Relaxed structures from a DFT study of these cases:
- solid Zn(tBu)2; molecular crystal, 4 formula units per primitive cell
- gaseous Zn(tBu)2; 4 formula units per primitive cell

They can include metastable forms, forms that only their symmetry keeps from distorting, and reference structures, such as a clean host or a free molecule. Many lattices were held, and may come from another functional.

The crystal (ZnC8H18), relaxed in rev-vdW-DF2 with the lattice free:
{"group": "Pnma", "cell": {"a": 10.263, "b": 9.456, "c": 9.7}, "sites": [["C", "4c", 0.0341, 0.25, 0.4207], ["C", "4c", 0.0357, 0.25, 0.8299], ["C", "4c", 0.1021, 0.75, 0.1093], ["C", "4c", 0.104, 0.75, 0.6388], ["C", "8d", 0.1076, 0.1186, 0.3705], ["C", "8d", 0.109, 0.1183, 0.8796], ["H", "4c", 0.0968, 0.75, 0.9948], ["H", "4c", 0.1002, 0.75, 0.7533], ["H", "8d", 0.0577, 0.0194, 0.4004], ["H", "8d", 0.0615, 0.019, 0.8478], ["H", "8d", 0.1142, 0.1175, 0.9941], ["H", "8d", 0.1145, 0.119, 0.2561], ["H", "8d", 0.1582, 0.6553, 0.1398], ["H", "8d", 0.1604, 0.6558, 0.6075], ["H", "8d", 0.2079, 0.1136, 0.4107], ["H", "8d", 0.2102, 0.1161, 0.8412], ["Zn", "4c", 0.0303, 0.25, 0.6255]]}

A free molecule (8 C, 18 H and 1 Zn atoms), relaxed in rev-vdW-DF2:
27
pbc="F F F"
H 1.601 0.954 -3.41
H -0.067 0.449 -3.049
H 1.291 -0.657 -2.721
H 1.315 3.043 -2.029
H -0.359 2.589 -1.633
H 0.796 2.96 -0.329
H 3.236 1.478 -1.565
H 2.966 -0.12 -0.83
H 2.764 1.356 0.146
H -2.5 -2.696 1.26
H -1.173 -2.849 0.084
H -2.53 -1.744 -0.243
H -2.786 -0.607 2.641
H -1.668 0.767 2.476
H -2.823 0.397 1.172
H -0.866 -2.172 3.105
H 0.3 -0.836 2.952
H 0.502 -2.313 1.975
Zn 0 0 0
C 0.972 0.398 -2.683
C 0.689 2.472 -1.312
C 2.596 0.918 -0.851
C -1.865 -2.127 0.548
C -2.149 -0.054 1.919
C -0.242 -1.607 2.38
C 1.127 1.003 -1.283
C -1.127 -1.003 1.283

A free molecule (8 C, 18 H and 1 Zn atoms), relaxed in rev-vdW-DF2:
27
pbc="F F F"
H 1.519 -2.952 -2.022
H -0.114 -2.25 -2.105
H 0.462 -2.99 -0.59
H 0.928 -0.039 -2.94
H 2.224 0.745 -2.001
H 2.536 -0.795 -2.836
H 3.351 -1.842 -0.694
H 2.34 -1.854 0.77
H 3.059 -0.328 0.195
H -2.718 1.279 -0.695
H -1.557 2.615 -0.492
H -2.943 2.464 0.613
H -1.411 2.508 2.613
H -0.063 1.356 2.768
H 0.014 2.661 1.558
H -3.053 0.618 2.325
H -1.746 -0.581 2.474
H -2.829 -0.613 1.06
Zn 0 0 0
C 0.765 -2.37 -1.45
C 1.775 -0.228 -2.259
C 2.585 -1.269 -0.132
C -2.179 1.885 0.052
C -0.658 1.929 2.038
C -2.288 0.052 1.752
C 1.356 -1.023 -1.017
C -1.356 1.023 1.017
